Relaxed structures from a DFT study of these cases:
- bis(cyclopentadienyl)ruthenium adsorbed on a full inhibitor layer of butanethiol (bound by BuSH → C4H9S* + ½ H2; 6.1 per nm²) on bare Cu(111)
- the reaction RuCp2 → C10H9Ru* + H* (by C-H scission; RuCp2 = bis(cyclopentadienyl)ruthenium) at a full inhibitor layer of butanethiol (bound by BuSH → C4H9S* + ½ H2; 6.1 per nm²) on bare Cu(111)
- the reaction [C4H9S]* + RuCp2 → C5H5* + [C4H9S]Ru(C5H5) (RuCp2 = bis(cyclopentadienyl)ruthenium) at a full inhibitor layer of butanethiol (bound by BuSH → C4H9S* + ½ H2; 6.1 per nm²) on bare Cu(111)
- bis(cyclopentadienyl)ruthenium adsorbed on a full inhibitor layer of butanethiol (bound by BuSH → C4H9S* + ½ H2; 6.1 per nm²), less one molecule per cell, on bare Cu(111)
- the reaction RuCp2 → C10H9Ru* + H* (by C-H scission; RuCp2 = bis(cyclopentadienyl)ruthenium) at a full inhibitor layer of butanethiol (bound by BuSH → C4H9S* + ½ H2; 6.1 per nm²), less one molecule per cell, on bare Cu(111)
- the reaction [C4H9S]* + RuCp2 → C5H5* + [C4H9S]Ru(C5H5) (RuCp2 = bis(cyclopentadienyl)ruthenium) at a full inhibitor layer of butanethiol (bound by BuSH → C4H9S* + ½ H2; 6.1 per nm²), less one molecule per cell, on bare Cu(111)

They can include metastable forms and reference structures, such as a clean host or a free molecule. Learned potentials proposed many of the starting structures, and made any amorphous part.

A molecule (C9H14RuS), relaxed in r2SCAN+rVV10:
25
C9H14RuS
C -1.68 1.931 2.468
C -0.725 2.536 1.448
C -0.348 1.544 0.352
C 0.608 2.138 -0.666
S 1.053 0.97 -1.999
H -2.608 1.608 1.99
H -1.235 1.057 2.949
H -1.939 2.646 3.25
H 0.184 2.883 1.952
H -1.181 3.423 0.995
H 0.114 0.656 0.794
H -1.25 1.197 -0.164
H 1.543 2.449 -0.194
H 0.173 3.017 -1.149
Ru 0.954 -1.194 -1.857
C -0.358 -2.882 -1.693
C -0.305 -2.109 -0.479
C 1.056 -2.136 -0.006
C 1.824 -2.922 -0.936
C 0.945 -3.393 -1.953
H -1.233 -3.039 -2.304
H -1.14 -1.62 -0.001
H 1.432 -1.674 0.894
H 2.883 -3.117 -0.874
H 1.234 -3.971 -2.817

A molecule (C9H14RuS), relaxed in r2SCAN+rVV10:
25
C9H14RuS
C -0.739 -1.684 2.308
C -0.583 -0.197 2.588
C -0.201 0.587 1.337
C -0.013 2.084 1.477
S 0.431 2.674 -0.195
H -1.011 -2.234 3.21
H -1.514 -1.861 1.559
H 0.192 -2.108 1.924
H 0.183 -0.035 3.353
H -1.516 0.211 2.988
H 0.759 0.141 0.959
H -1.011 0.399 0.58
H 0.785 2.323 2.185
H -0.929 2.573 1.818
Ru 0.303 0.574 -1.028
C 0.018 0.616 -3.104
C -0.715 -0.507 -2.573
C 0.215 -1.41 -1.984
C 1.515 -0.837 -2.09
C 1.403 0.41 -2.803
H -0.404 1.456 -3.634
H -1.784 -0.643 -2.625
H -0.031 -2.33 -1.477
H 2.429 -1.268 -1.711
H 2.218 1.067 -3.065
